Relaxed surfaces of Nb2O3 (R-3)

Miller indices refer to the conventional cell with roughly a = 7.9 Å, c = 14.4 Å. A slab's termination, or an adsorbate's site, needn't be the most stable one. Unless it was free, the lattice is the bulk crystal's, which may come from another functional.

A (10-11) slab with N added as an adsorbate (1 N, 16 Nb and 24 O atoms, net moment 1 μB), relaxed in RPBE with the first 28 atoms held:
41
Lattice="6.7995 0 0 -1.8928 6.5307 0 0 0 26.558" pbc="T T F"
O 3.828 2.011 6.234
O 4.029 6.248 6.599
Nb 5.628 1.836 7.004
O -1.025 3.884 7.363
O 0.911 1.559 7.496
Nb -1.075 5.987 7.562
O 0.919 6.125 7.756
Nb 3.089 1.681 7.994
Nb 2.883 6.035 8.481
O 2.957 3.69 8.686
Nb 5.016 3.354 9.221
O 4.925 5.543 9.332
Nb 0.017 1.18 9.549
O 0.178 3.352 10.021
O 2.175 1.512 10.142
O 2.127 5.545 10.443
Nb 1.972 3.592 10.594
Nb 4.161 1.086 10.664
O 4.078 3.175 11.107
O 6.124 0.861 11.562
O 1.797 3.406 12.496
O 3.842 1.092 12.951
Nb 3.76 3.18 13.394
Nb 5.949 0.674 13.464
O 3.901 5.252 13.615
O 5.746 2.755 13.916
O 0.943 0.914 14.037
Nb 1.105 3.087 14.509
O 1.18 5.098 14.762
Nb 2.872 0.841 14.859
O 4.962 0.602 15.352
Nb 3.101 4.811 15.599
Nb 4.888 2.691 16.052
O 5.008 4.714 16.336
O 0.236 2.893 16.425
O 2.123 0.51 16.708
Nb 2.245 2.567 17.086
O 2.099 4.581 17.383
Nb 0.025 5.07 17.357
O 4.085 2.223 17.699
N -0.416 5 18.982

A (10-11) slab with N added as an adsorbate (1 N, 16 Nb and 24 O atoms, net moment 1 μB), relaxed in RPBE with the first 28 atoms held:
41
Lattice="6.7995 0 0 -1.8928 6.5307 0 0 0 26.558" pbc="T T F"
O 3.828 2.011 6.234
O 4.029 6.248 6.599
Nb 5.628 1.836 7.004
O -1.025 3.884 7.363
O 0.911 1.559 7.496
Nb -1.075 5.987 7.562
O 0.919 6.125 7.756
Nb 3.089 1.681 7.994
Nb 2.883 6.035 8.481
O 2.957 3.69 8.686
Nb 5.016 3.354 9.221
O 4.925 5.543 9.332
Nb 0.017 1.18 9.549
O 0.178 3.352 10.021
O 2.175 1.512 10.142
O 2.127 5.545 10.443
Nb 1.972 3.592 10.594
Nb 4.161 1.086 10.664
O 4.078 3.175 11.107
O 6.124 0.861 11.562
O 1.797 3.406 12.496
O 3.842 1.092 12.951
Nb 3.76 3.18 13.394
Nb 5.949 0.674 13.464
O 3.901 5.252 13.615
O 5.746 2.755 13.916
O 0.943 0.914 14.037
Nb 1.105 3.087 14.509
O 1.16 5.085 14.809
Nb 2.881 0.853 14.855
O 4.977 0.597 15.359
Nb 3.134 4.842 15.653
Nb 4.865 2.663 16.023
O 5.109 4.688 16.265
O 0.253 2.883 16.429
O 2.149 0.394 16.731
Nb 2.362 2.504 17.159
Nb 0.152 4.98 17.243
N 2.136 4.492 17.357
O 4.167 2.178 17.776
O -0.342 4.93 18.882

A (10-11) slab (16 Nb and 24 O atoms), relaxed in RPBE with the first 28 atoms held:
40
Lattice="6.7995 0 0 -1.8928 6.5307 0 0 0 26.558" pbc="T T F"
O 3.828 2.011 6.234
O 4.029 6.248 6.599
Nb 5.628 1.836 7.004
O -1.025 3.884 7.363
O 0.911 1.559 7.496
Nb -1.075 5.987 7.562
O 0.919 6.125 7.756
Nb 3.089 1.681 7.994
Nb 2.883 6.035 8.481
O 2.957 3.69 8.686
Nb 5.016 3.354 9.221
O 4.925 5.543 9.332
Nb 0.017 1.18 9.549
O 0.178 3.352 10.021
O 2.175 1.512 10.142
O 2.127 5.545 10.443
Nb 1.972 3.592 10.594
Nb 4.161 1.086 10.664
O 4.078 3.175 11.107
O 6.124 0.861 11.562
O 1.797 3.406 12.496
O 3.842 1.092 12.951
Nb 3.76 3.18 13.394
Nb 5.949 0.674 13.464
O 3.901 5.252 13.615
O 5.746 2.755 13.916
O 0.943 0.914 14.037
Nb 1.105 3.087 14.509
O 1.1 5.254 14.725
Nb 2.904 0.912 14.837
O 4.964 0.577 15.372
Nb 3.144 4.763 15.576
Nb 4.83 2.586 16.063
O 5.106 4.673 16.299
Nb 0.302 4.808 16.495
O 0.207 2.707 16.562
O 2.147 0.382 16.695
Nb 2.29 2.43 17.054
O 1.997 4.548 17.459
O 4.089 2.256 17.824
